Relaxed structures from a DFT study of interstitial H near the interface of SiO2 on Si0.75Ge0.25(001) strained to Si

They can include metastable forms and reference structures, such as a clean host or a free molecule. Learned potentials proposed many of the starting structures, and made any amorphous part.

A periodic cell (Ge40H13O138Si226, charge +1), relaxed in HSE06:
417
Lattice="10.8886 10.8886 0 -10.8886 10.8886 0 0.5327 0.1803 30.2467" pbc="T T T"
O -8.063 8.196 0.168
O 2.823 8.178 0.163
O -2.564 2.701 0.268
O -2.545 13.585 0.271
Si 1.682 7.069 0.593
Si -6.949 9.319 0.639
Si 3.953 9.29 0.643
Si -6.469 14.994 0.626
Si 4.403 15.015 0.646
Si 1.667 17.993 0.614
Si 1.267 12.097 0.724
Si -9.599 12.162 0.709
Si -1.444 3.762 0.847
Si -3.459 7.345 0.81
Si 7.251 12.442 0.773
Si -3.632 12.461 0.787
Si -1.435 14.669 0.845
Si -3.418 18.258 0.778
Si -1.731 19.995 0.757
Si -1.769 9.07 0.924
Si 2.834 5.399 1.854
Si 2.833 16.321 1.865
Si -2.565 5.495 1.995
Si -5.317 8.211 1.97
Si 0.133 8.166 1.993
Si 5.596 8.185 1.955
Si -8.063 10.923 1.977
Si 2.829 10.887 1.982
Si 5.67 13.641 2.048
Si -2.556 16.406 1.986
Si 0.101 19.093 1.978
Si 8.297 10.843 2.105
Si -5.207 13.654 2.064
Si 0.058 2.597 2.18
Si -2.603 10.879 2.154
Si 0.082 13.501 2.164
Si 1.511 4.058 3.315
Si -6.684 6.781 3.283
Si 4.213 6.766 3.263
Si -9.412 9.55 3.35
Si -6.676 12.288 3.326
Si 4.206 12.283 3.322
Si 1.525 14.959 3.319
Si -3.907 4.13 3.404
Si -1.197 6.793 3.39
Si -4.037 9.544 3.435
Si 1.481 9.538 3.367
Si 6.861 9.542 3.411
Si -3.882 15.033 3.401
Si -1.179 17.693 3.382
Si -1.237 12.187 3.533
Si 9.616 12.165 3.521
Si -8.018 8.175 4.671
Si -2.589 8.18 4.728
Si 2.88 8.151 4.669
Si -8.01 13.642 4.719
Si 2.881 13.64 4.717
Ge -5.346 16.331 4.748
Si -2.586 19.07 4.715
Si -2.58 2.747 4.782
Ge 0.155 5.4 4.76
Ge -5.382 10.919 4.799
Ge 5.51 10.906 4.782
Si -2.569 13.647 4.787
Ge 0.152 16.295 4.756
Ge 5.537 16.334 4.751
Ge 0.129 21.709 4.84
Ge 0.136 10.816 4.852
Ge 1.539 6.821 6.139
Si -6.73 9.502 6.145
Si 4.162 9.498 6.136
Ge -3.94 17.724 6.15
Ge 1.539 17.714 6.136
Si -1.225 4.054 6.172
Ge -3.945 6.831 6.157
Si -1.272 9.476 6.195
Ge -9.369 12.279 6.156
Ge -3.949 12.296 6.181
Ge 1.528 12.28 6.162
Ge 6.927 12.29 6.177
Si -6.691 14.963 6.154
Si -1.215 14.95 6.177
Si 4.195 14.963 6.156
Si -1.272 20.364 6.188
Si -2.576 5.421 7.523
Si 2.878 5.436 7.546
Si 0.118 8.149 7.533
Si -5.346 8.196 7.532
Si 5.545 8.193 7.528
Si -8.039 10.87 7.537
Si 2.855 10.864 7.535
Si 8.297 10.879 7.544
Si -5.336 13.647 7.55
Si 5.55 13.644 7.549
Si -2.576 16.313 7.521
Si 2.876 16.328 7.545
Si 0.116 19.04 7.531
Si 0.125 2.726 7.557
Si -2.59 10.88 7.551
Si 0.127 13.614 7.561
Si 1.517 4.063 8.891
Si -1.236 6.789 8.878
Si 4.205 6.832 8.906
Si -3.968 9.531 8.894
Si 1.484 9.507 8.882
Si 6.921 9.53 8.891
Si -6.7 12.271 8.866
Si -1.251 12.26 8.914
Si 4.188 12.269 8.867
Si 9.634 12.259 8.91
Si -3.931 14.968 8.894
Si 1.519 14.953 8.893
Si 6.955 14.965 8.894
Si -1.236 17.68 8.878
Si 4.204 17.719 8.908
Si 1.482 20.395 8.882
Si -2.592 8.157 10.22
Si -2.593 19.046 10.219
Ge 0.122 5.406 10.267
Si 2.849 8.195 10.277
Ge -5.359 10.914 10.267
Ge 0.112 10.859 10.285
Ge 5.531 10.913 10.265
Si -8.005 13.622 10.269
Si -2.59 13.631 10.294
Si 2.883 13.622 10.269
Si 8.298 13.63 10.293
Ge -5.308 16.329 10.281
Ge 0.121 16.295 10.267
Ge 5.58 16.328 10.281
Si 2.847 19.085 10.277
Ge 0.11 21.748 10.283
Si -1.288 9.473 11.633
Si 9.599 9.474 11.632
Si -1.233 4.065 11.691
Ge -3.913 6.828 11.694
Ge 1.513 6.791 11.68
Si -6.725 9.569 11.67
Si 4.164 9.57 11.67
Ge -9.356 12.253 11.671
Ge -3.998 12.304 11.709
Ge 1.534 12.254 11.674
Ge 6.89 12.304 11.708
Si -6.666 14.957 11.678
Si -1.232 14.954 11.693
Si 4.223 14.955 11.679
Ge -3.913 17.718 11.694
Ge 1.513 17.679 11.68
Si 0.147 2.717 13.032
Si 0.046 8.113 13.007
Si -5.34 8.237 12.987
Si 5.548 8.238 12.987
Si -2.657 10.817 12.981
Si 8.23 10.817 12.98
Si 0.147 13.606 13.034
Si 0.045 19.001 13.006
Si -2.553 5.426 13.087
Si 2.918 5.423 13.062
Si -8.03 10.9 13.127
Si 2.86 10.9 13.128
Si -2.553 16.316 13.088
Si 2.918 16.311 13.063
Si -5.36 13.677 13.159
Si 5.528 13.675 13.16
Si -1.276 12.177 14.238
Si 9.612 12.176 14.235
Si 1.424 9.437 14.313
Si 1.423 20.325 14.312
Si 1.554 4.047 14.39
Si 4.262 6.887 14.359
Si -4.013 9.526 14.412
Si 6.875 9.526 14.412
Si 1.555 14.935 14.393
Si 4.263 17.775 14.36
Si -1.249 6.803 14.483
Si -6.715 12.309 14.55
Si -3.914 15.023 14.491
Si 6.975 15.023 14.491
Si -1.249 17.693 14.483
Si 4.173 12.309 14.553
Si 0.009 10.759 15.582
Si 10.898 10.76 15.579
Si 2.808 8.159 15.695
Si -2.514 13.536 15.68
Si 8.375 13.535 15.677
Si 2.808 19.047 15.695
Ge 0.204 5.411 15.785
Ge -5.119 5.749 15.832
Ge 5.77 5.75 15.831
Si -2.632 8.216 15.793
Si 8.258 8.218 15.792
Ge 0.205 16.301 15.786
Si 3.011 2.97 15.936
Ge -5.31 10.918 15.887
Ge 5.578 10.916 15.89
Si 3.011 13.858 15.941
O 1.063 0.895 16.303
O 1.06 11.778 16.314
Si -0.818 3.627 16.951
Si -0.818 14.516 16.951
Si 4.201 4.605 17.064
Si 1.81 6.572 17.101
Si -6.929 9.618 17.083
Si 3.961 9.615 17.087
Si -1.483 9.757 17.073
Si 9.407 9.76 17.072
Si -3.593 12.056 17.131
Si 7.297 12.057 17.129
Si 4.202 15.494 17.069
Si 1.81 17.462 17.102
Si 0.801 2.022 17.436
O 2.308 2.634 17.435
Si 0.798 12.911 17.442
O 2.306 13.521 17.439
Ge -3.958 7.185 17.5
Ge 6.932 7.186 17.497
O 3.021 5.605 17.629
O -2.523 10.911 17.625
O 8.366 10.912 17.624
O 3.02 16.495 17.63
H -7.863 10.547 17.774
H 3.026 10.544 17.776
H -1.267 4.011 18.3
O -5.871 14.872 18.326
H -1.263 14.901 18.302
O 5.018 14.877 18.333
O 1.091 7.215 18.409
O -0.902 8.966 18.386
O -4.084 12.916 18.426
O 6.806 12.921 18.422
O 1.092 18.106 18.41
O -0.902 19.855 18.384
Si -5.553 8.581 18.612
Si 5.335 8.576 18.615
O 0.299 1.254 18.767
O 0.293 12.15 18.776
Si -0.261 7.683 19.145
Si -4.573 14.307 19.09
Si 6.317 14.307 19.093
O -3.346 15.374 19.14
Si -0.26 18.574 19.146
O -3.348 4.488 19.151
O -1.302 6.431 19.19
O -1.301 17.321 19.187
Si -2.88 6.036 19.38
Si -2.878 16.923 19.373
O -4.963 9.875 19.453
O 5.923 9.87 19.456
O -6.13 7.558 19.765
O 4.761 7.55 19.769
Si 0.026 1.273 20.352
Si 0.024 12.163 20.362
O 0.161 8.167 20.629
O -5.055 14.017 20.588
O 5.836 14.007 20.59
O 0.159 19.06 20.629
O -1.56 12.106 20.747
O 9.33 12.102 20.729
O 0.665 2.638 20.898
Si -5.258 10.435 20.947
O 0.665 13.523 20.915
O -3.137 6.34 20.969
Si 5.636 10.428 20.952
O -10.191 10.81 20.957
O 0.692 10.808 20.962
O -6.248 11.704 21.009
O 4.643 11.695 21.019
O -3.14 17.221 20.961
O -7.637 13.889 21.246
O 3.255 13.879 21.244
Si -6.32 7.701 21.369
Si 4.575 7.691 21.374
Si -6.18 13.258 21.452
Si 4.712 13.25 21.456
Si 0.038 9.463 21.582
O -3.857 10.917 21.566
O 7.038 10.913 21.562
O 1.599 15.881 21.645
Si 0.044 20.356 21.584
O 1.584 4.994 21.654
O 3.055 7.282 21.731
O 3.048 18.182 21.724
Si 1.775 3.373 21.797
O -5.962 9.231 21.778
O 4.934 9.221 21.783
O -1.544 9.726 21.828
O 9.353 9.734 21.836
Si -2.302 11.152 21.836
Si 8.593 11.16 21.832
Si 1.784 14.262 21.799
O -5.35 6.721 22.201
O 5.542 6.709 22.207
Si -3.864 6.138 22.404
Si -3.855 17.023 22.403
Si 2.338 6.098 22.56
Si 2.334 16.996 22.554
O -3.907 4.584 22.871
O -3.899 15.469 22.876
O 0.765 9.185 22.989
O -5.673 13.44 22.981
O 5.214 13.441 22.985
O 0.779 20.079 22.986
O 1.515 2.84 23.296
O -2.16 11.816 23.297
O 8.734 11.846 23.279
O 1.531 13.742 23.305
O 3.472 5.266 23.357
O 3.482 16.184 23.355
O -3.163 6.983 23.601
O -3.14 17.872 23.584
O 1.362 6.735 23.674
O 1.337 17.617 23.654
Si -4.686 14.409 23.82
Si 6.205 14.408 23.822
H 1.963 3.249 24.039
H 1.985 14.164 24.038
Si 0.667 8.099 24.169
Si 0.675 18.994 24.169
O -0.854 7.765 24.509
O -0.852 18.691 24.517
Si -2.806 12.111 24.731
Si 8.087 12.112 24.722
O -3.681 13.463 24.661
O 7.212 13.47 24.662
Si 3.921 5.125 24.888
Si -2.292 7.231 24.935
O -5.554 15.249 24.897
O 5.337 15.255 24.897
Si 3.937 16.042 24.883
Si -2.291 18.148 24.929
O -3.704 10.835 25.215
O 7.171 10.832 25.159
O 1.354 8.694 25.493
O 2.75 15.151 25.548
O 1.402 19.558 25.478
O 2.748 4.22 25.557
O 4.051 6.577 25.567
O 4.097 17.488 25.568
O 9.319 12.346 25.742
O -1.569 12.356 25.75
O -2.153 5.835 25.756
O -2.145 16.75 25.751
O -2.913 8.385 25.912
O 7.941 8.396 25.888
O 5.429 8.842 25.966
O -5.433 8.864 26.042
H -8.024 10.624 26.136
H 2.825 10.652 26.149
Si -3.982 9.569 26.187
Si 6.871 9.582 26.151
O 0.772 2.682 26.403
O 0.769 13.612 26.376
Si -6.339 7.671 26.69
Si 4.542 7.665 26.655
Si -8.734 9.455 26.666
Si 2.153 9.456 26.659
Si -0.727 13.183 26.835
Si 2.04 14.5 26.836
Si -0.728 2.238 26.866
Si 2.05 3.558 26.851
O -1.516 3.622 27.212
Si -1.905 5.197 27.221
O -1.523 14.542 27.202
Si -1.911 16.125 27.22
O -7.651 8.398 27.296
O 3.234 8.405 27.276
O -7.736 13.504 27.561
O 3.117 13.544 27.56
O -3.856 10.17 27.718
O 6.903 10.208 27.651
O -5.562 15.035 27.654
O 5.32 15.039 27.678
O 1.638 4.755 27.845
O -5.491 6.834 27.798
O 5.384 6.835 27.771
O 1.077 9.95 27.801
O 1.616 15.694 27.821
O 1.08 20.846 27.769
O -0.687 6.036 27.921
O -0.703 16.95 27.94
O -5.475 12.331 27.986
O 5.334 12.348 28.033
O -3.268 5.389 28.064
O -0.524 12.116 28.074
O 10.341 12.076 28.091
O -3.28 16.284 28.052
Si -6.291 13.708 28.245
Si 4.551 13.736 28.273
Si -4.86 16.343 28.329
Si 6.039 16.337 28.348
Si -4.707 11.123 28.746
Si 6.144 11.13 28.74
Si 0.587 5.522 28.792
H -1.877 9.69 28.842
Si 0.172 10.847 28.761
Si 11.022 10.774 28.792
Si 0.578 16.442 28.798
O -1.069 9.801 29.37
O 9.926 9.757 29.428
O 1.388 6.729 29.512
O -5.756 10.191 29.545
O 1.39 17.625 29.534
H -3.141 7.364 29.597
O 5.109 10.19 29.558
H -3.17 18.198 29.593
O -3.625 11.801 29.729
O 7.218 11.826 29.714
O -6.451 14.007 29.829
O 4.336 14.073 29.845
O 0.017 15.36 29.849
O 0.01 4.476 29.864
H 2.332 13.099 29.882
O -5.114 16.252 29.933
H 2.38 2.408 29.996
O 5.8 16.248 29.955
O -9.914 11.251 30.081
O 0.834 11.168 30.174

A periodic cell (Ge40H13O138Si226, net moment 1 μB), relaxed in HSE06:
417
Lattice="10.8886 10.8886 0 -10.8886 10.8886 0 0.5327 0.1803 30.2467" pbc="T T T"
O -8.067 8.19 0.167
O 2.825 8.197 0.175
O -2.553 2.704 0.275
O -2.557 13.593 0.271
Si 1.672 7.099 0.612
Si -6.942 9.308 0.635
Si 3.945 9.32 0.646
Si -6.475 15.017 0.639
Si 4.42 15.023 0.647
Si 1.665 17.985 0.61
Si -9.596 12.153 0.715
Si 1.306 12.174 0.73
Si -1.721 9.108 0.782
Si -3.634 12.447 0.768
Si 7.256 12.451 0.778
Si -3.424 18.263 0.782
Si -1.733 19.998 0.755
Si -1.437 3.771 0.857
Si -3.396 7.365 0.899
Si -1.442 14.662 0.852
Si 2.833 5.423 1.863
Si 2.824 16.307 1.864
Si -2.552 5.491 2.028
Si -5.312 8.188 1.962
Si 0.11 8.194 1.987
Si 5.591 8.203 1.955
Si -8.057 10.912 1.978
Si 2.831 10.919 1.993
Si -2.563 16.406 1.987
Si 0.1 19.09 1.975
Si -2.595 10.85 2.109
Si 8.302 10.848 2.107
Si -5.207 13.65 2.05
Si 5.686 13.656 2.061
Si 0.07 2.603 2.182
Si 0.057 13.493 2.189
Si 1.52 4.067 3.32
Si -6.685 6.772 3.278
Si 4.213 6.783 3.27
Si -9.41 9.544 3.349
Si -6.673 12.289 3.322
Si 4.218 12.294 3.331
Si 1.512 14.954 3.323
Si -3.891 4.129 3.426
Si -1.176 6.804 3.393
Si -4.027 9.538 3.407
Si 1.48 9.546 3.359
Si 6.864 9.549 3.413
Si -3.891 15.029 3.398
Si -1.183 17.693 3.381
Si -1.273 12.169 3.526
Si 9.626 12.17 3.521
Si -8.016 8.169 4.669
Si -2.586 8.181 4.716
Si 2.879 8.17 4.671
Si -8.005 13.642 4.716
Si 2.88 13.645 4.721
Ge -5.347 16.336 4.745
Si -2.585 19.072 4.717
Si -2.568 2.743 4.795
Ge 0.163 5.406 4.766
Ge 0.127 10.819 4.843
Ge -5.372 10.912 4.783
Ge 5.518 10.914 4.789
Si -2.578 13.643 4.786
Ge 0.15 16.298 4.759
Ge 5.538 16.335 4.755
Ge 0.133 21.708 4.839
Ge 1.548 6.827 6.142
Si -6.725 9.504 6.136
Si 4.165 9.504 6.139
Ge -3.94 17.724 6.149
Ge 1.538 17.715 6.138
Si -1.213 4.058 6.176
Ge -3.94 6.837 6.153
Si -1.275 9.475 6.19
Ge -9.365 12.28 6.154
Ge -3.957 12.294 6.18
Ge 1.52 12.279 6.156
Ge 6.936 12.289 6.187
Si -1.22 14.948 6.174
Si -6.69 14.967 6.153
Si 4.195 14.966 6.16
Si -1.27 20.366 6.189
Si -2.574 5.423 7.52
Si 2.882 5.439 7.548
Si -5.344 8.197 7.528
Si 0.118 8.151 7.531
Si 5.547 8.196 7.529
Si -8.035 10.868 7.532
Si -2.591 10.881 7.546
Si 2.852 10.868 7.533
Si -5.338 13.648 7.55
Si -2.576 16.313 7.52
Si 2.876 16.33 7.547
Si 0.117 19.041 7.532
Si 0.13 2.725 7.56
Si 8.302 10.877 7.551
Si 0.126 13.616 7.558
Si 5.551 13.646 7.551
Si 1.521 4.064 8.892
Si -1.235 6.791 8.877
Si 4.209 6.833 8.908
Si -3.967 9.532 8.892
Si 1.484 9.508 8.88
Si 6.923 9.529 8.894
Si -6.702 12.271 8.865
Si -1.252 12.26 8.911
Si 4.187 12.27 8.866
Si 9.639 12.26 8.913
Si -3.932 14.968 8.893
Si 1.518 14.953 8.892
Si 6.958 14.967 8.894
Si -1.237 17.68 8.877
Si 4.205 17.722 8.906
Si 1.484 20.398 8.88
Si -2.592 8.157 10.218
Si -2.592 19.045 10.221
Ge 0.122 5.406 10.266
Si 2.849 8.196 10.276
Ge -5.358 10.914 10.264
Ge 0.112 10.859 10.282
Ge 5.531 10.913 10.264
Si -8.004 13.622 10.27
Si -2.59 13.632 10.292
Si 2.883 13.623 10.269
Si 8.299 13.631 10.293
Ge -5.306 16.329 10.282
Ge 0.12 16.296 10.266
Ge 5.581 16.329 10.28
Si 2.848 19.086 10.276
Ge 0.113 21.747 10.285
Si -1.287 9.473 11.632
Si 9.602 9.473 11.634
Si -1.231 4.065 11.692
Ge -3.912 6.829 11.693
Ge 1.514 6.79 11.679
Si -6.725 9.571 11.669
Si 4.164 9.569 11.669
Ge -9.355 12.254 11.674
Ge -3.998 12.305 11.706
Ge 1.534 12.253 11.672
Ge 6.891 12.304 11.707
Si -6.665 14.956 11.679
Si -1.233 14.954 11.691
Si 4.223 14.957 11.678
Ge -3.912 17.717 11.696
Ge 1.513 17.68 11.678
Si 0.147 2.717 13.034
Si 0.046 8.112 13.006
Si -5.341 8.238 12.985
Si 5.548 8.236 12.987
Si -2.658 10.817 12.978
Si 8.231 10.817 12.98
Si 0.147 13.605 13.032
Si 0.046 19 13.007
Si -2.553 5.426 13.087
Si 2.918 5.423 13.063
Si -8.029 10.9 13.128
Si 2.859 10.899 13.126
Si -2.553 16.314 13.089
Si 2.917 16.311 13.061
Si -5.36 13.676 13.159
Si 5.529 13.676 13.159
Si -1.276 12.176 14.235
Si 9.611 12.177 14.238
Si 1.423 9.436 14.312
Si 1.424 20.325 14.312
Si 1.555 4.047 14.393
Si 4.262 6.886 14.36
Si -4.013 9.526 14.41
Si 6.876 9.524 14.411
Si 1.553 14.935 14.39
Si 4.261 17.776 14.357
Si -1.25 6.803 14.483
Si 4.174 12.308 14.549
Si -3.913 15.022 14.491
Si 6.975 15.022 14.49
Si -1.248 17.69 14.484
Si -6.715 12.309 14.551
Si 0.009 10.758 15.579
Si 10.898 10.758 15.58
Si 2.807 8.158 15.696
Si -2.513 13.534 15.678
Si 8.374 13.535 15.681
Si 2.807 19.047 15.696
Ge 0.204 5.412 15.787
Ge -5.12 5.75 15.829
Ge 5.769 5.748 15.832
Si -2.633 8.216 15.791
Si 8.257 8.215 15.792
Ge 0.204 16.298 15.788
Si 3.012 2.97 15.94
Ge -5.31 10.916 15.887
Ge 5.578 10.915 15.886
Si 3.009 13.857 15.934
O 1.063 0.888 16.309
O 1.061 11.778 16.308
Si -0.816 3.624 16.951
Si -0.817 14.511 16.954
Si 4.201 4.605 17.069
Si 1.808 6.572 17.104
Si -6.928 9.617 17.084
Si 3.962 9.614 17.085
Si -1.483 9.757 17.07
Si 9.407 9.755 17.071
Si -3.592 12.056 17.128
Si 7.295 12.052 17.129
Si 4.199 15.493 17.061
Si 1.809 17.46 17.102
Si 0.8 2.019 17.439
O 2.308 2.63 17.438
Si 0.801 12.906 17.441
O 2.308 13.52 17.435
Ge -3.961 7.186 17.496
Ge 6.932 7.182 17.498
O 3.02 5.605 17.632
O -2.524 10.911 17.623
O 8.366 10.908 17.623
O 3.02 16.492 17.629
H -7.862 10.547 17.774
H 3.029 10.544 17.777
H -1.256 4.007 18.304
O -5.872 14.876 18.333
H -1.267 14.895 18.303
O 5.016 14.867 18.32
O 1.09 7.216 18.413
O -0.903 8.964 18.382
O -4.084 12.92 18.42
O 6.799 12.909 18.425
O 1.091 18.102 18.412
O -0.902 19.851 18.383
Si -5.557 8.577 18.615
Si 5.338 8.576 18.612
O 0.296 1.254 18.771
O 0.307 12.138 18.774
O -3.347 4.478 19.124
Si -0.265 7.682 19.146
Si -4.574 14.304 19.094
Si 6.313 14.302 19.085
Si -0.262 18.57 19.147
O -1.305 6.429 19.181
O -3.35 15.374 19.151
O -1.303 17.317 19.188
Si -2.882 6.027 19.366
O 5.931 9.87 19.449
Si -2.881 16.923 19.379
O -4.966 9.869 19.458
O -6.139 7.552 19.763
O 4.762 7.553 19.766
Si 0.024 1.27 20.357
Si 0.028 12.154 20.36
O 0.148 8.166 20.63
O -5.055 13.999 20.588
O 5.832 14.019 20.584
O 0.155 19.056 20.63
O -1.559 12.095 20.728
O 9.328 12.104 20.734
O 0.668 2.632 20.904
Si 5.633 10.436 20.941
O 0.664 13.518 20.909
O -3.145 6.314 20.953
Si -5.253 10.423 20.957
O -10.197 10.805 20.958
O 0.694 10.801 20.966
O -6.248 11.688 21.025
O 4.64 11.704 20.989
O -3.142 17.232 20.964
O -7.634 13.872 21.248
O 3.25 13.885 21.234
Si -6.32 7.685 21.37
Si 4.57 7.702 21.372
Si 4.706 13.255 21.445
Si -6.177 13.245 21.462
O 1.599 4.987 21.643
Si 0.036 9.458 21.593
O -3.852 10.912 21.564
O 7.032 10.921 21.559
Si 0.035 20.351 21.586
O 3.053 7.282 21.723
O 1.586 15.877 21.651
O 3.047 18.17 21.727
Si 1.782 3.368 21.8
O -5.951 9.212 21.783
O 4.919 9.236 21.77
O -1.543 9.731 21.843
O 9.342 9.73 21.827
Si -2.298 11.16 21.837
Si 8.587 11.16 21.834
Si 1.779 14.259 21.8
O -5.354 6.693 22.189
O 5.544 6.735 22.21
Si -3.865 6.112 22.393
Si -3.858 17.035 22.408
Si 2.342 6.095 22.556
Si 2.328 16.989 22.562
O -3.913 4.56 22.864
O -3.918 15.479 22.864
O 0.766 9.172 22.993
O -5.67 13.438 22.987
O 5.205 13.427 22.975
O 0.764 20.076 22.989
O 1.519 2.843 23.3
O 8.733 11.838 23.283
O -2.152 11.856 23.278
O 1.53 13.725 23.299
O 3.481 5.273 23.354
O 3.467 16.167 23.362
O -3.149 6.957 23.572
O -3.138 17.869 23.594
O 1.355 6.721 23.661
O 1.336 17.621 23.659
Si -4.687 14.417 23.822
Si 6.193 14.392 23.82
H 1.957 3.259 24.047
H 1.968 14.142 24.045
Si 0.667 8.084 24.176
Si 0.67 18.994 24.178
O -0.853 7.74 24.505
O -0.854 18.681 24.527
Si -2.805 12.128 24.72
Si 8.086 12.103 24.729
O -3.662 13.495 24.656
O 7.198 13.452 24.659
Si 3.917 5.133 24.891
Si -2.309 7.246 24.921
O 5.323 15.237 24.891
O -5.56 15.252 24.899
Si 3.916 16.014 24.893
Si -2.29 18.133 24.945
O -3.749 10.865 25.137
O 7.184 10.817 25.167
O 1.369 8.662 25.49
O 2.735 15.111 25.549
O 1.396 19.57 25.48
O 2.735 4.234 25.55
O 4.056 6.583 25.569
O 4.06 17.459 25.582
O -1.577 12.346 25.748
O 9.316 12.353 25.744
O -2.202 5.87 25.783
O -2.953 8.442 25.805
O -2.142 16.731 25.756
O 7.945 8.381 25.904
O -5.468 8.846 25.95
O 5.434 8.842 25.969
Si -4.035 9.603 26.119
H -8.031 10.635 26.136
H 2.834 10.628 26.111
Si 6.877 9.571 26.164
O 0.749 2.72 26.401
O 0.764 13.578 26.405
Si -6.345 7.673 26.662
Si 4.537 7.673 26.663
Si -8.734 9.464 26.669
Si 2.141 9.459 26.662
Si -0.743 2.258 26.871
Si 2.033 3.585 26.853
Si -0.736 13.134 26.871
Si 2.032 14.469 26.854
O -1.549 3.632 27.207
Si -1.918 5.217 27.237
O -1.524 14.516 27.212
Si -1.913 16.094 27.226
O -7.647 8.406 27.288
O 3.236 8.411 27.281
O -3.988 10.226 27.621
O -7.767 13.522 27.564
O 3.134 13.546 27.582
O 6.914 10.2 27.663
O -5.594 15.056 27.662
O 5.325 15.063 27.668
O 5.389 6.846 27.776
O -5.471 6.857 27.769
O 1.075 9.964 27.773
O 1.614 15.679 27.824
O 1.08 20.857 27.773
O 1.646 4.783 27.851
O -0.673 6.028 27.909
O -0.709 16.928 27.946
O -5.531 12.358 28.011
O 5.372 12.359 27.996
O -3.288 16.268 28.048
O -3.262 5.398 28.114
O -0.552 12.08 28.095
O 10.342 12.089 28.091
H -2.239 8.251 28.238
Si -6.329 13.735 28.262
Si 4.584 13.742 28.261
Si -4.866 16.35 28.335
Si 6.037 16.362 28.35
H -2.798 7.829 28.482
Si -4.736 11.137 28.727
Si 6.152 11.141 28.737
Si 0.59 5.541 28.802
Si 0.145 10.79 28.804
Si 11.016 10.783 28.794
Si 0.576 16.428 28.802
O 9.918 9.762 29.423
O 1.392 6.738 29.53
O -0.941 9.776 29.46
O 1.389 17.619 29.529
O -5.767 10.196 29.551
O 5.106 10.218 29.56
H -3.172 18.201 29.597
O -3.659 11.828 29.705
O 7.222 11.838 29.717
O 4.427 14.05 29.843
O -6.501 14.054 29.84
O 0.01 4.488 29.869
O 0.023 15.358 29.867
O -5.108 16.263 29.941
H 2.378 2.388 29.991
H 2.406 13.321 30.036
O 5.767 16.289 29.952
O -9.931 11.25 30.094
O 1.002 11.277 30.074
